Relaxed structures from a DFT study of the etch step HCl(g) → Cl (on 1 Ti) + H (on 1 O) (HCl splitting its H-Cl bond, starting over Ti and O) on hydroxylated anatase TiO2(001), with 4.7 terminal OH per nm²

They can include metastable forms and reference structures, such as a clean host or a free molecule. Learned potentials proposed many of the starting structures, and made any amorphous part.

A slab (H12O78Ti36), relaxed in r2SCAN+rVV10 with the first 63 atoms held:
126
Lattice="11.3252 0 0 0 11.3252 0 0 0 25" pbc="T T F"
H 8.209 0.358 6
H 1.219 0.565 6.51
H 5.074 3.08 6.616
O 7.602 0.597 6.709
H 11.316 2.146 6.725
O 0.296 0.587 6.818
O 3.492 0.589 6.821
H 3.692 1.567 6.768
H 7.426 2.144 6.76
O 11.254 3.138 6.788
O 4.137 3.077 6.883
O 7.269 3.125 6.881
O 0.017 5.879 7.621
O 3.733 5.895 7.627
O 7.56 5.909 7.598
O 11.28 9.149 7.622
O 3.805 9.166 7.598
O 7.571 9.197 7.658
Ti 11.31 4.165 8.206
Ti 3.755 10.856 8.22
Ti 7.536 10.867 8.233
Ti 3.772 4.221 8.28
Ti 7.527 4.213 8.252
Ti 11.322 10.812 8.269
Ti -0.001 7.499 8.414
Ti 3.772 7.538 8.405
Ti 7.549 7.511 8.417
O 5.666 11.151 8.643
O 1.909 3.917 8.657
O 9.411 4.004 8.693
O 9.453 11.131 8.65
O 5.644 4.198 8.778
O 5.663 7.532 8.775
O 9.434 7.519 8.785
O 1.884 7.566 8.78
O 1.871 10.9 8.752
O 3.765 3.738 10.233
O 7.541 3.722 10.218
O 11.323 3.737 10.187
O 7.551 11.246 10.197
O 11.315 11.25 10.237
O 3.781 11.277 10.204
O 3.774 7.502 10.328
O 7.546 7.479 10.333
O 11.324 7.494 10.337
Ti 1.874 3.714 10.639
Ti 9.431 3.734 10.633
Ti 5.655 11.305 10.639
Ti 9.438 11.298 10.65
Ti 5.659 3.75 10.664
Ti 1.887 7.501 10.727
Ti 5.658 7.518 10.728
Ti 9.437 7.509 10.728
Ti 1.89 11.271 10.658
O 1.876 1.839 11.058
O 5.665 1.846 11.059
O 9.434 1.844 11.06
O 1.883 5.615 11.093
O 5.657 5.631 11.125
O 9.435 5.617 11.103
O 1.894 9.389 11.119
O 5.66 9.404 11.093
O 9.427 9.398 11.096
O 5.644 11.287 12.607
O 9.438 11.294 12.636
O 1.869 3.72 12.672
O 5.666 3.721 12.694
O 9.431 3.723 12.68
O 1.885 7.511 12.67
O 5.657 7.517 12.699
O 9.429 7.508 12.687
O 1.884 11.294 12.656
Ti 1.884 9.413 13.039
Ti 5.654 9.409 13.03
Ti 9.428 9.414 13.028
Ti 5.649 1.829 13.084
Ti 1.883 1.86 13.106
Ti 9.427 1.864 13.095
Ti 1.882 5.611 13.096
Ti 5.667 5.589 13.126
Ti 9.434 5.601 13.127
O 3.768 9.41 13.435
O 7.542 9.407 13.421
O 11.32 9.381 13.425
O 3.761 1.841 13.537
O 7.552 1.809 13.507
O 11.315 1.805 13.548
O 3.776 5.612 13.53
O 11.323 5.596 13.541
O 7.541 5.616 13.575
O 5.669 1.45 14.983
O 1.894 6.039 14.99
O 1.877 9.43 14.993
O 9.432 9.427 14.972
O 5.658 9.475 14.979
O 1.877 1.717 15.095
O 9.413 1.702 15.091
O 5.631 5.795 15.112
O 9.453 5.872 15.068
Ti 7.542 9.401 15.344
Ti 11.316 9.403 15.339
Ti 3.77 9.435 15.355
Ti 0.003 1.433 15.515
Ti 3.786 1.423 15.521
Ti 7.543 1.383 15.477
Ti 0.01 6.093 15.509
Ti 3.77 6.104 15.482
Ti 7.556 6.056 15.557
O 3.805 7.783 16.118
O 7.527 7.775 16.126
O 11.304 7.795 16.145
O 7.59 11.05 16.139
O 11.295 11.095 16.099
O 3.732 11.065 16.161
O 4.063 2.495 16.908
O 7.218 2.496 16.91
O 0.245 5.026 16.901
O 3.423 4.978 16.902
O 11.276 2.486 17.04
H 3.857 3.472 16.976
H 0.101 4.043 17.014
H 7.548 4.055 17.042
O 7.613 5.046 16.989
H 6.288 2.484 17.198
H 2.49 4.984 17.18
H 10.738 2.207 17.788

A slab (ClH13O78Ti36), relaxed in r2SCAN+rVV10 with the first 63 atoms held:
128
Lattice="11.3252 0 0 0 11.3252 0 0 0 25" pbc="T T F"
H 8.209 0.358 6
H 1.219 0.565 6.51
H 5.074 3.08 6.616
O 7.602 0.597 6.709
H 11.316 2.146 6.725
O 0.296 0.587 6.818
O 3.492 0.589 6.821
H 3.692 1.567 6.768
H 7.426 2.144 6.76
O 11.254 3.138 6.788
O 4.137 3.077 6.883
O 7.269 3.125 6.881
O 0.017 5.879 7.621
O 3.733 5.895 7.627
O 7.56 5.909 7.598
O 11.28 9.149 7.622
O 3.805 9.166 7.598
O 7.571 9.197 7.658
Ti 11.31 4.165 8.206
Ti 3.755 10.856 8.22
Ti 7.536 10.867 8.233
Ti 3.772 4.221 8.28
Ti 7.527 4.213 8.252
Ti 11.322 10.812 8.269
Ti -0.001 7.499 8.414
Ti 3.772 7.538 8.405
Ti 7.549 7.511 8.417
O 5.666 11.151 8.643
O 1.909 3.917 8.657
O 9.411 4.004 8.693
O 9.453 11.131 8.65
O 5.644 4.198 8.778
O 5.663 7.532 8.775
O 9.434 7.519 8.785
O 1.884 7.566 8.78
O 1.871 10.9 8.752
O 3.765 3.738 10.233
O 7.541 3.722 10.218
O 11.323 3.737 10.187
O 7.551 11.246 10.197
O 11.315 11.25 10.237
O 3.781 11.277 10.204
O 3.774 7.502 10.328
O 7.546 7.479 10.333
O 11.324 7.494 10.337
Ti 1.874 3.714 10.639
Ti 9.431 3.734 10.633
Ti 5.655 11.305 10.639
Ti 9.438 11.298 10.65
Ti 5.659 3.75 10.664
Ti 1.887 7.501 10.727
Ti 5.658 7.518 10.728
Ti 9.437 7.509 10.728
Ti 1.89 11.271 10.658
O 1.876 1.839 11.058
O 5.665 1.846 11.059
O 9.434 1.844 11.06
O 1.883 5.615 11.093
O 5.657 5.631 11.125
O 9.435 5.617 11.103
O 1.894 9.389 11.119
O 5.66 9.404 11.093
O 9.427 9.398 11.096
O 5.645 11.287 12.607
O 9.44 11.295 12.636
O 1.871 3.72 12.672
O 5.666 3.722 12.694
O 9.431 3.723 12.68
O 1.886 7.512 12.672
O 5.656 7.517 12.698
O 9.43 7.509 12.687
O 1.883 11.294 12.654
Ti 1.886 9.413 13.038
Ti 5.655 9.408 13.03
Ti 9.427 9.414 13.028
Ti 5.651 1.829 13.085
Ti 1.886 1.858 13.104
Ti 9.425 1.864 13.096
Ti 1.882 5.61 13.096
Ti 5.668 5.588 13.126
Ti 9.432 5.601 13.126
O 3.767 9.411 13.437
O 7.542 9.407 13.421
O 11.321 9.382 13.426
O 3.763 1.845 13.537
O 7.553 1.816 13.511
O 3.775 5.613 13.53
O 11.323 5.594 13.54
O 11.317 1.814 13.551
O 7.541 5.616 13.574
O 5.67 1.434 14.979
O 1.893 6.034 14.991
O 1.875 9.45 14.995
O 9.433 9.433 14.974
O 5.657 9.466 14.978
O 1.879 1.677 15.089
O 9.416 1.679 15.089
O 5.631 5.798 15.112
O 9.453 5.873 15.066
Ti 7.541 9.4 15.346
Ti 11.318 9.4 15.339
Ti 3.772 9.434 15.359
Ti 0.006 1.43 15.511
Ti 3.792 1.414 15.52
Ti 7.544 1.381 15.484
Ti 0.009 6.089 15.507
Ti 3.77 6.102 15.483
Ti 7.556 6.055 15.559
O 3.796 7.781 16.117
O 7.531 7.774 16.128
O 11.304 7.798 16.139
O 7.584 11.046 16.14
O 11.271 11.085 16.148
O 3.743 11.058 16.171
O 4.06 2.495 16.897
O 7.204 2.506 16.897
O 0.236 5.028 16.9
O 3.429 4.977 16.905
O 11.286 2.49 17.012
H 3.855 3.473 16.97
H 0.096 4.044 17.014
H 7.548 4.057 17.048
O 7.614 5.049 16.99
H 6.278 2.488 17.197
H 2.502 4.989 17.2
H 10.786 2.162 17.778
H 10.342 11.195 17.808
Cl 9.767 0.338 18.876

A slab (ClH13O78Ti36), relaxed in r2SCAN+rVV10 with the first 63 atoms held:
128
Lattice="11.3252 0 0 0 11.3252 0 0 0 25" pbc="T T F"
H 8.209 0.358 6
H 1.219 0.565 6.51
H 5.074 3.08 6.616
O 7.602 0.597 6.709
H 11.316 2.146 6.725
O 0.296 0.587 6.818
O 3.492 0.589 6.821
H 3.692 1.567 6.768
H 7.426 2.144 6.76
O 11.254 3.138 6.788
O 4.137 3.077 6.883
O 7.269 3.125 6.881
O 0.017 5.879 7.621
O 3.733 5.895 7.627
O 7.56 5.909 7.598
O 11.28 9.149 7.622
O 3.805 9.166 7.598
O 7.571 9.197 7.658
Ti 11.31 4.165 8.206
Ti 3.755 10.856 8.22
Ti 7.536 10.867 8.233
Ti 3.772 4.221 8.28
Ti 7.527 4.213 8.252
Ti 11.322 10.812 8.269
Ti -0.001 7.499 8.414
Ti 3.772 7.538 8.405
Ti 7.549 7.511 8.417
O 5.666 11.151 8.643
O 1.909 3.917 8.657
O 9.411 4.004 8.693
O 9.453 11.131 8.65
O 5.644 4.198 8.778
O 5.663 7.532 8.775
O 9.434 7.519 8.785
O 1.884 7.566 8.78
O 1.871 10.9 8.752
O 3.765 3.738 10.233
O 7.541 3.722 10.218
O 11.323 3.737 10.187
O 7.551 11.246 10.197
O 11.315 11.25 10.237
O 3.781 11.277 10.204
O 3.774 7.502 10.328
O 7.546 7.479 10.333
O 11.324 7.494 10.337
Ti 1.874 3.714 10.639
Ti 9.431 3.734 10.633
Ti 5.655 11.305 10.639
Ti 9.438 11.298 10.65
Ti 5.659 3.75 10.664
Ti 1.887 7.501 10.727
Ti 5.658 7.518 10.728
Ti 9.437 7.509 10.728
Ti 1.89 11.271 10.658
O 1.876 1.839 11.058
O 5.665 1.846 11.059
O 9.434 1.844 11.06
O 1.883 5.615 11.093
O 5.657 5.631 11.125
O 9.435 5.617 11.103
O 1.894 9.389 11.119
O 5.66 9.404 11.093
O 9.427 9.398 11.096
O 5.65 11.287 12.61
O 9.44 11.294 12.637
O 1.875 3.722 12.67
O 5.662 3.722 12.692
O 9.432 3.724 12.678
O 1.884 7.512 12.67
O 5.66 7.517 12.7
O 9.431 7.508 12.687
O 1.882 11.292 12.659
Ti 1.886 9.413 13.04
Ti 5.66 9.41 13.034
Ti 9.427 9.414 13.029
Ti 5.653 1.831 13.085
Ti 1.888 1.862 13.104
Ti 9.429 1.864 13.094
Ti 1.883 5.613 13.094
Ti 5.665 5.588 13.123
Ti 9.431 5.599 13.124
O 3.77 9.412 13.437
O 7.546 9.408 13.43
O 11.321 9.384 13.432
O 3.762 1.834 13.532
O 7.552 1.812 13.505
O 11.316 1.812 13.542
O -0.001 5.592 13.538
O 3.774 5.618 13.528
O 7.54 5.61 13.568
O 5.668 1.477 14.988
O 1.892 6.042 14.992
O 1.877 9.4 14.998
O 9.435 9.423 14.975
O 5.662 9.473 14.982
O 1.879 1.737 15.09
O 9.416 1.71 15.088
O 5.629 5.773 15.111
O 9.453 5.867 15.063
Ti 11.318 9.407 15.343
Ti 3.776 9.429 15.355
Ti 7.551 9.4 15.357
Ti 0.006 1.448 15.508
Ti 3.785 1.426 15.522
Ti 7.545 1.394 15.478
Ti 0.011 6.083 15.501
Ti 3.772 6.098 15.484
Ti 7.552 6.041 15.552
O 3.815 7.776 16.118
O 7.515 7.757 16.106
O 3.726 11.063 16.149
O 7.577 11.063 16.126
O 11.317 11.104 16.069
O 11.283 7.785 16.165
O 4.043 2.481 16.923
O 7.24 2.495 16.925
O 0.228 5.015 16.892
O 3.421 4.971 16.902
O 11.278 2.482 17.046
H 3.85 3.461 16.988
H 0.083 4.033 17.021
O 7.623 5.045 16.993
H 7.563 4.054 17.055
H 6.321 2.469 17.243
H 2.489 4.977 17.182
H 10.784 2.168 17.811
H 10.111 8.216 17.777
Cl 9.512 9.129 18.469

A slab (ClH13O78Ti36), relaxed in r2SCAN+rVV10 with the first 63 atoms held:
128
Lattice="11.3252 0 0 0 11.3252 0 0 0 25" pbc="T T F"
H 8.209 0.358 6
H 1.219 0.565 6.51
H 5.074 3.08 6.616
O 7.602 0.597 6.709
H 11.316 2.146 6.725
O 0.296 0.587 6.818
O 3.492 0.589 6.821
H 3.692 1.567 6.768
H 7.426 2.144 6.76
O 11.254 3.138 6.788
O 4.137 3.077 6.883
O 7.269 3.125 6.881
O 0.017 5.879 7.621
O 3.733 5.895 7.627
O 7.56 5.909 7.598
O 11.28 9.149 7.622
O 3.805 9.166 7.598
O 7.571 9.197 7.658
Ti 11.31 4.165 8.206
Ti 3.755 10.856 8.22
Ti 7.536 10.867 8.233
Ti 3.772 4.221 8.28
Ti 7.527 4.213 8.252
Ti 11.322 10.812 8.269
Ti -0.001 7.499 8.414
Ti 3.772 7.538 8.405
Ti 7.549 7.511 8.417
O 5.666 11.151 8.643
O 1.909 3.917 8.657
O 9.411 4.004 8.693
O 9.453 11.131 8.65
O 5.644 4.198 8.778
O 5.663 7.532 8.775
O 9.434 7.519 8.785
O 1.884 7.566 8.78
O 1.871 10.9 8.752
O 3.765 3.738 10.233
O 7.541 3.722 10.218
O 11.323 3.737 10.187
O 7.551 11.246 10.197
O 11.315 11.25 10.237
O 3.781 11.277 10.204
O 3.774 7.502 10.328
O 7.546 7.479 10.333
O 11.324 7.494 10.337
Ti 1.874 3.714 10.639
Ti 9.431 3.734 10.633
Ti 5.655 11.305 10.639
Ti 9.438 11.298 10.65
Ti 5.659 3.75 10.664
Ti 1.887 7.501 10.727
Ti 5.658 7.518 10.728
Ti 9.437 7.509 10.728
Ti 1.89 11.271 10.658
O 1.876 1.839 11.058
O 5.665 1.846 11.059
O 9.434 1.844 11.06
O 1.883 5.615 11.093
O 5.657 5.631 11.125
O 9.435 5.617 11.103
O 1.894 9.389 11.119
O 5.66 9.404 11.093
O 9.427 9.398 11.096
O 5.654 11.292 12.621
O 9.44 11.29 12.632
O 1.881 3.719 12.674
O 5.667 3.724 12.693
O 9.43 3.723 12.68
O 1.886 7.511 12.673
O 5.654 7.517 12.695
O 9.437 7.507 12.687
O 1.885 11.291 12.651
Ti 1.887 9.412 13.038
Ti 5.654 9.413 13.029
Ti 9.43 9.411 13.027
Ti 5.659 1.84 13.098
Ti 1.894 1.855 13.103
Ti 9.432 1.858 13.091
Ti 1.884 5.607 13.096
Ti 5.663 5.594 13.124
Ti 9.434 5.596 13.125
O 3.768 9.41 13.435
O 7.545 9.391 13.419
O 11.322 9.382 13.429
O 3.77 1.833 13.544
O 7.556 1.811 13.514
O 11.321 1.814 13.537
O -0.001 5.587 13.542
O 3.775 5.61 13.53
O 7.541 5.615 13.573
O 5.682 1.555 15.027
O 1.894 6.036 14.992
O 9.431 9.447 14.977
O 1.877 9.46 14.996
O 5.66 9.458 14.976
O 1.874 1.664 15.078
O 9.43 1.652 15.067
O 5.629 5.822 15.105
O 9.453 5.871 15.066
Ti 7.542 9.39 15.339
Ti 11.32 9.403 15.341
Ti 3.773 9.44 15.357
Ti 0.009 1.424 15.502
Ti 3.789 1.429 15.538
Ti 7.557 1.384 15.495
Ti 0.01 6.089 15.506
Ti 3.769 6.112 15.486
Ti 7.554 6.054 15.549
O 3.791 7.791 16.123
O 7.537 7.774 16.129
O 11.304 7.799 16.136
O 7.555 11.055 16.126
O 3.768 11.063 16.166
O 11.275 11.082 16.157
O 3.909 2.473 16.947
O 0.236 5.032 16.902
O 3.438 5 16.917
O 7.469 2.456 16.994
O 11.268 2.493 16.995
H 3.802 3.464 17.01
H 0.098 4.047 17.006
H 7.583 4.033 17.042
O 7.59 5.026 16.963
H 2.511 5.016 17.211
H 6.808 2.218 17.657
H 10.729 2.186 17.743
H 10.378 11.196 17.796
Cl 9.798 0.278 18.888

A slab (H12O78Ti36), relaxed in r2SCAN+rVV10 with the first 63 atoms held:
126
Lattice="11.3252 0 0 0 11.3252 0 0 0 25" pbc="T T F"
H 8.209 0.358 6
H 1.219 0.565 6.51
H 5.074 3.08 6.616
O 7.602 0.597 6.709
H 11.316 2.146 6.725
O 0.296 0.587 6.818
O 3.492 0.589 6.821
H 3.692 1.567 6.768
H 7.426 2.144 6.76
O 11.254 3.138 6.788
O 4.137 3.077 6.883
O 7.269 3.125 6.881
O 0.017 5.879 7.621
O 3.733 5.895 7.627
O 7.56 5.909 7.598
O 11.28 9.149 7.622
O 3.805 9.166 7.598
O 7.571 9.197 7.658
Ti 11.31 4.165 8.206
Ti 3.755 10.856 8.22
Ti 7.536 10.867 8.233
Ti 3.772 4.221 8.28
Ti 7.527 4.213 8.252
Ti 11.322 10.812 8.269
Ti -0.001 7.499 8.414
Ti 3.772 7.538 8.405
Ti 7.549 7.511 8.417
O 5.666 11.151 8.643
O 1.909 3.917 8.657
O 9.411 4.004 8.693
O 9.453 11.131 8.65
O 5.644 4.198 8.778
O 5.663 7.532 8.775
O 9.434 7.519 8.785
O 1.884 7.566 8.78
O 1.871 10.9 8.752
O 3.765 3.738 10.233
O 7.541 3.722 10.218
O 11.323 3.737 10.187
O 7.551 11.246 10.197
O 11.315 11.25 10.237
O 3.781 11.277 10.204
O 3.774 7.502 10.328
O 7.546 7.479 10.333
O 11.324 7.494 10.337
Ti 1.874 3.714 10.639
Ti 9.431 3.734 10.633
Ti 5.655 11.305 10.639
Ti 9.438 11.298 10.65
Ti 5.659 3.75 10.664
Ti 1.887 7.501 10.727
Ti 5.658 7.518 10.728
Ti 9.437 7.509 10.728
Ti 1.89 11.271 10.658
O 1.876 1.839 11.058
O 5.665 1.846 11.059
O 9.434 1.844 11.06
O 1.883 5.615 11.093
O 5.657 5.631 11.125
O 9.435 5.617 11.103
O 1.894 9.389 11.119
O 5.66 9.404 11.093
O 9.427 9.398 11.096
O 5.645 11.288 12.609
O 9.438 11.294 12.635
O 1.871 3.72 12.672
O 5.668 3.721 12.694
O 9.433 3.723 12.68
O 1.887 7.512 12.669
O 5.658 7.517 12.698
O 9.432 7.507 12.687
O 1.887 11.294 12.656
Ti 1.886 9.414 13.039
Ti 5.655 9.41 13.03
Ti 9.43 9.413 13.028
Ti 5.65 1.832 13.085
Ti 1.884 1.861 13.105
Ti 9.428 1.863 13.095
Ti 1.884 5.613 13.095
Ti 5.669 5.59 13.126
Ti 9.436 5.6 13.127
O 3.769 9.408 13.434
O 7.543 9.404 13.419
O 11.322 9.383 13.425
O 3.762 1.84 13.539
O 7.552 1.808 13.506
O 11.317 1.801 13.546
O 0 5.596 13.541
O 3.777 5.611 13.53
O 7.544 5.616 13.575
O 5.671 1.467 14.99
O 1.897 6.048 14.987
O 1.879 9.43 14.993
O 9.432 9.428 14.972
O 5.659 9.475 14.978
O 1.876 1.722 15.098
O 9.414 1.699 15.089
O 5.633 5.796 15.111
O 9.456 5.869 15.069
Ti 7.543 9.399 15.342
Ti 11.317 9.405 15.34
Ti 3.772 9.435 15.355
Ti 0.006 1.434 15.511
Ti 3.787 1.427 15.525
Ti 7.545 1.382 15.477
Ti 0.013 6.095 15.509
Ti 3.771 6.105 15.482
Ti 7.558 6.054 15.556
O 3.808 7.785 16.119
O 7.529 7.774 16.125
O 11.303 7.797 16.145
O 7.588 11.05 16.136
O 11.296 11.094 16.098
O 3.736 11.066 16.159
O 4.048 2.49 16.919
O 7.25 2.489 16.922
O 0.26 5.029 16.9
O 3.42 4.979 16.9
O 11.259 2.495 17.031
H 3.85 3.469 16.984
H 0.114 4.044 17.003
H 7.556 4.052 17.04
O 7.613 5.043 16.987
H 6.33 2.465 17.239
H 2.486 4.987 17.175
H 10.638 2.262 17.73

A slab (ClH13O78Ti36), relaxed in r2SCAN+rVV10 with the first 63 atoms held:
128
Lattice="11.3252 0 0 0 11.3252 0 0 0 25" pbc="T T F"
H 8.209 0.358 6
H 1.219 0.565 6.51
H 5.074 3.08 6.616
O 7.602 0.597 6.709
H 11.316 2.146 6.725
O 0.296 0.587 6.818
O 3.492 0.589 6.821
H 3.692 1.567 6.768
H 7.426 2.144 6.76
O 11.254 3.138 6.788
O 4.137 3.077 6.883
O 7.269 3.125 6.881
O 0.017 5.879 7.621
O 3.733 5.895 7.627
O 7.56 5.909 7.598
O 11.28 9.149 7.622
O 3.805 9.166 7.598
O 7.571 9.197 7.658
Ti 11.31 4.165 8.206
Ti 3.755 10.856 8.22
Ti 7.536 10.867 8.233
Ti 3.772 4.221 8.28
Ti 7.527 4.213 8.252
Ti 11.322 10.812 8.269
Ti -0.001 7.499 8.414
Ti 3.772 7.538 8.405
Ti 7.549 7.511 8.417
O 5.666 11.151 8.643
O 1.909 3.917 8.657
O 9.411 4.004 8.693
O 9.453 11.131 8.65
O 5.644 4.198 8.778
O 5.663 7.532 8.775
O 9.434 7.519 8.785
O 1.884 7.566 8.78
O 1.871 10.9 8.752
O 3.765 3.738 10.233
O 7.541 3.722 10.218
O 11.323 3.737 10.187
O 7.551 11.246 10.197
O 11.315 11.25 10.237
O 3.781 11.277 10.204
O 3.774 7.502 10.328
O 7.546 7.479 10.333
O 11.324 7.494 10.337
Ti 1.874 3.714 10.639
Ti 9.431 3.734 10.633
Ti 5.655 11.305 10.639
Ti 9.438 11.298 10.65
Ti 5.659 3.75 10.664
Ti 1.887 7.501 10.727
Ti 5.658 7.518 10.728
Ti 9.437 7.509 10.728
Ti 1.89 11.271 10.658
O 1.876 1.839 11.058
O 5.665 1.846 11.059
O 9.434 1.844 11.06
O 1.883 5.615 11.093
O 5.657 5.631 11.125
O 9.435 5.617 11.103
O 1.894 9.389 11.119
O 5.66 9.404 11.093
O 9.427 9.398 11.096
O 5.678 11.3 12.637
O 9.425 11.277 12.605
O 1.888 3.733 12.679
O 5.64 3.736 12.687
O 9.436 3.724 12.687
O 1.841 7.506 12.672
O 5.683 7.528 12.683
O 9.44 7.506 12.693
O 1.853 11.288 12.661
Ti 1.857 9.419 13.033
Ti 5.658 9.429 13.025
Ti 9.426 9.403 13.031
Ti 9.423 1.823 13.088
Ti 1.905 1.858 13.115
Ti 5.619 1.86 13.119
Ti 1.877 5.623 13.095
Ti 5.66 5.614 13.093
Ti 9.44 5.575 13.116
O 3.758 9.434 13.397
O 7.543 9.442 13.43
O 11.306 9.421 13.442
O 3.763 1.777 13.499
O 7.543 1.848 13.539
O 11.323 1.822 13.523
O 7.55 5.65 13.539
O 3.776 5.707 13.485
O 11.324 5.62 13.577
O 9.44 1.35 14.965
O 1.884 9.257 14.982
O 5.638 9.347 14.973
O 9.42 9.388 14.996
O 1.85 1.738 15.12
O 5.662 1.739 15.092
O 5.637 5.75 15.069
O 9.416 5.756 15.112
O 1.931 5.912 15.068
Ti 3.749 9.429 15.292
Ti 7.534 9.395 15.343
Ti 11.307 9.345 15.364
Ti 11.316 1.344 15.471
Ti 7.562 1.391 15.498
H 2.511 3.677 15.546
O 3.472 3.777 15.456
Ti 3.781 5.657 15.484
Ti 7.566 6.033 15.508
Ti 3.808 1.591 15.642
Ti 0.009 6.025 15.555
O 3.739 11.088 15.915
O 7.497 7.712 16.093
O 0.075 10.993 16.12
O 7.469 11.017 16.133
O 3.805 7.674 16.166
O 11.278 7.723 16.171
O 7.896 2.461 16.873
O 10.904 2.451 16.881
O 0.122 4.945 16.927
H 7.712 3.444 16.977
H 11.284 3.961 17.01
O 7.392 4.96 16.991
H 4.325 7.592 16.98
H 9.955 2.444 17.117
O 3.902 2.041 17.366
H 6.533 5.039 17.45
H 3.986 2.95 17.694
Cl 4.295 5.339 17.813

A slab (ClH13O78Ti36), relaxed in r2SCAN+rVV10 with the first 63 atoms held:
128
Lattice="11.3252 0 0 0 11.3252 0 0 0 25" pbc="T T F"
H 8.209 0.358 6
H 1.219 0.565 6.51
H 5.074 3.08 6.616
O 7.602 0.597 6.709
H 11.316 2.146 6.725
O 0.296 0.587 6.818
O 3.492 0.589 6.821
H 3.692 1.567 6.768
H 7.426 2.144 6.76
O 11.254 3.138 6.788
O 4.137 3.077 6.883
O 7.269 3.125 6.881
O 0.017 5.879 7.621
O 3.733 5.895 7.627
O 7.56 5.909 7.598
O 11.28 9.149 7.622
O 3.805 9.166 7.598
O 7.571 9.197 7.658
Ti 11.31 4.165 8.206
Ti 3.755 10.856 8.22
Ti 7.536 10.867 8.233
Ti 3.772 4.221 8.28
Ti 7.527 4.213 8.252
Ti 11.322 10.812 8.269
Ti -0.001 7.499 8.414
Ti 3.772 7.538 8.405
Ti 7.549 7.511 8.417
O 5.666 11.151 8.643
O 1.909 3.917 8.657
O 9.411 4.004 8.693
O 9.453 11.131 8.65
O 5.644 4.198 8.778
O 5.663 7.532 8.775
O 9.434 7.519 8.785
O 1.884 7.566 8.78
O 1.871 10.9 8.752
O 3.765 3.738 10.233
O 7.541 3.722 10.218
O 11.323 3.737 10.187
O 7.551 11.246 10.197
O 11.315 11.25 10.237
O 3.781 11.277 10.204
O 3.774 7.502 10.328
O 7.546 7.479 10.333
O 11.324 7.494 10.337
Ti 1.874 3.714 10.639
Ti 9.431 3.734 10.633
Ti 5.655 11.305 10.639
Ti 9.438 11.298 10.65
Ti 5.659 3.75 10.664
Ti 1.887 7.501 10.727
Ti 5.658 7.518 10.728
Ti 9.437 7.509 10.728
Ti 1.89 11.271 10.658
O 1.876 1.839 11.058
O 5.665 1.846 11.059
O 9.434 1.844 11.06
O 1.883 5.615 11.093
O 5.657 5.631 11.125
O 9.435 5.617 11.103
O 1.894 9.389 11.119
O 5.66 9.404 11.093
O 9.427 9.398 11.096
O 1.96 3.732 12.643
O 9.341 3.735 12.649
O 5.648 11.276 12.606
O 5.664 3.722 12.696
O 1.876 7.5 12.672
O 5.656 7.525 12.701
O 9.432 7.499 12.683
O 1.83 11.292 12.679
O 9.492 11.294 12.659
Ti 5.656 9.411 13.049
Ti 5.654 1.819 13.078
Ti 1.89 1.878 13.089
Ti 9.432 1.884 13.078
Ti 1.911 5.609 13.074
Ti 5.666 5.586 13.112
Ti 9.388 5.602 13.095
Ti 1.82 9.412 13.061
Ti 9.489 9.415 13.052
O 7.563 9.42 13.448
O 3.772 1.798 13.504
O 7.552 1.769 13.483
O 11.32 1.976 13.467
O 11.318 5.487 13.493
O 3.784 5.649 13.519
O 11.319 9.311 13.466
O 3.744 9.42 13.459
O 7.525 5.646 13.558
O 5.672 1.467 14.977
O 9.44 5.807 15.043
O 1.884 5.935 14.994
O 1.831 9.291 15.05
O 9.474 9.309 15.024
O 5.657 9.478 15.001
O 1.9 1.919 15.068
O 9.409 1.92 15.07
O 5.631 5.742 15.117
Ti 3.749 9.418 15.348
Ti 7.559 9.403 15.344
Ti 0.007 1.643 15.447
Ti 0 5.787 15.408
Ti 3.783 1.447 15.496
Ti 7.562 1.433 15.458
Ti 3.782 6.073 15.48
Ti 11.313 9.441 15.54
O 0.004 11.258 15.498
Ti 7.542 6.042 15.561
O 3.818 7.745 16.099
O 7.515 7.755 16.116
O 3.656 11.079 16.09
O 7.669 11.084 16.07
O 11.301 7.502 16.216
O 0.157 4.579 16.664
O 4.109 2.465 16.921
O 7.169 2.518 16.892
O 3.465 4.947 16.914
H 3.928 3.446 16.992
O 7.623 5.053 17.007
H 6.228 2.497 17.149
H 0.01 3.692 17.118
H 7.536 4.062 17.063
O 11.283 2.168 17.234
H 2.532 4.867 17.161
H 11.097 7.576 17.163
Cl 11.169 9.742 17.865
H 11.145 1.577 17.982
